Relaxed structures: TiFe2Sn

In TiFe2Sn, a fraction x of the Ti atoms was replaced by Hf. Every composition used one cell of 12 atoms with 3 of these sites, and the atoms and the lattice relaxed.

TiFe2Sn (Fm-3m), relaxed in HISS:
{"group": "Fm-3m", "cell": {"a": 5.937}, "sites": [["Fe", "8c", 0.25, 0.25, 0.25], ["Sn", "4b", 0, 0, 0.5], ["Ti", "4a", 0, 0, 0]]}

HfTi2Fe6Sn3 (Immm), relaxed in PBEsol:
{"group": "Immm", "cell": {"a": 4.255, "b": 6.021, "c": 12.767}, "sites": [["Fe", "4h", 0, 0.2424, 0.5], ["Fe", "8l", 0, 0.2535, 0.169], ["Hf", "2a", 0, 0, 0], ["Sn", "2d", 0, 0.5, 0], ["Sn", "4j", 0, 0.5, 0.3329], ["Ti", "4i", 0, 0, 0.3328]]}

HfTi2Fe6Sn3 (Immm), relaxed in HISS:
{"group": "Immm", "cell": {"a": 4.244, "b": 6.005, "c": 12.731}, "sites": [["Fe", "4h", 0, 0.2428, 0.5], ["Fe", "8l", 0, 0.2533, 0.1688], ["Hf", "2a", 0, 0, 0], ["Sn", "2d", 0, 0.5, 0], ["Sn", "4j", 0, 0.5, 0.3325], ["Ti", "4i", 0, 0, 0.333]]}

HfTi2Fe6Sn3 (Immm), relaxed in HSE06:
{"group": "Immm", "cell": {"a": 4.262, "b": 6.032, "c": 12.787}, "sites": [["Fe", "4h", 0, 0.2427, 0.5], ["Fe", "8l", 0, 0.2534, 0.1688], ["Hf", "2a", 0, 0, 0], ["Sn", "2d", 0, 0.5, 0], ["Sn", "4j", 0, 0.5, 0.3325], ["Ti", "4i", 0, 0, 0.3329]]}

Hf2TiFe6Sn3 (Immm), relaxed in PBEsol:
{"group": "Immm", "cell": {"a": 4.295, "b": 6.077, "c": 12.887}, "sites": [["Fe", "4h", 0, 0.2425, 0.5], ["Fe", "8l", 0, 0.2541, 0.164], ["Hf", "4j", 0, 0.5, 0.3338], ["Sn", "2a", 0, 0, 0], ["Sn", "4i", 0, 0, 0.3338], ["Ti", "2d", 0, 0.5, 0]]}

Hf2TiFe6Sn3 (Immm), relaxed in HISS:
{"group": "Immm", "cell": {"a": 4.288, "b": 6.067, "c": 12.864}, "sites": [["Fe", "4h", 0, 0.243, 0.5], ["Fe", "8l", 0, 0.2539, 0.1642], ["Hf", "4j", 0, 0.5, 0.3337], ["Sn", "2a", 0, 0, 0], ["Sn", "4i", 0, 0, 0.3343], ["Ti", "2d", 0, 0.5, 0]]}

Hf2TiFe6Sn3 (Immm), relaxed in HSE06:
{"group": "Immm", "cell": {"a": 4.306, "b": 6.093, "c": 12.918}, "sites": [["Fe", "4h", 0, 0.243, 0.5], ["Fe", "8l", 0, 0.2539, 0.1642], ["Hf", "4j", 0, 0.5, 0.3337], ["Sn", "2a", 0, 0, 0], ["Sn", "4i", 0, 0, 0.3343], ["Ti", "2d", 0, 0.5, 0]]}

HfFe2Sn (Fm-3m), relaxed in r2SCAN:
{"group": "Fm-3m", "cell": {"a": 6.161}, "sites": [["Fe", "8c", 0.25, 0.25, 0.25], ["Hf", "4a", 0, 0, 0], ["Sn", "4b", 0, 0, 0.5]]}

HfFe2Sn (Fm-3m), relaxed in PBEsol:
{"group": "Fm-3m", "cell": {"a": 6.129}, "sites": [["Fe", "8c", 0.25, 0.25, 0.25], ["Hf", "4a", 0, 0, 0], ["Sn", "4b", 0, 0, 0.5]]}

HfFe2Sn (Fm-3m), relaxed in HISS:
{"group": "Fm-3m", "cell": {"a": 6.125}, "sites": [["Fe", "8c", 0.25, 0.25, 0.25], ["Hf", "4a", 0, 0, 0], ["Sn", "4b", 0, 0, 0.5]]}

HfFe2Sn (Fm-3m), relaxed in HSE06:
{"group": "Fm-3m", "cell": {"a": 6.15}, "sites": [["Fe", "8c", 0.25, 0.25, 0.25], ["Hf", "4a", 0, 0, 0], ["Sn", "4b", 0, 0, 0.5]]}
